Relaxed crystal structures

BaTiO3 (Pnma), relaxed in r2SCAN:
{"group": "Pnma", "cell": {"a": 5.137, "b": 5.864, "c": 9.968}, "sites": [["Ba", "4c", 0.7068, 0.25, 0.5874], ["Ti", "4c", 0.0534, 0.25, 0.2753], ["O", "4c", 0.3453, 0.25, 0.394], ["O", "8d", 0.3434, 0.4774, 0.1667]]}

BaPtO3 (C2/m), relaxed in r2SCAN:
{"group": "C2/m", "cell": {"a": 10.056, "b": 5.668, "c": 5.547, "beta": 103.01}, "sites": [["Ba", "4i", 0.3301, 0, 0.7692], ["Pt", "2a", 0, 0, 0], ["Pt", "2c", 0, 0, 0.5], ["O", "4i", 0.1521, 0, 0.3133], ["O", "8j", 0.9234, 0.227, 0.2165]]}
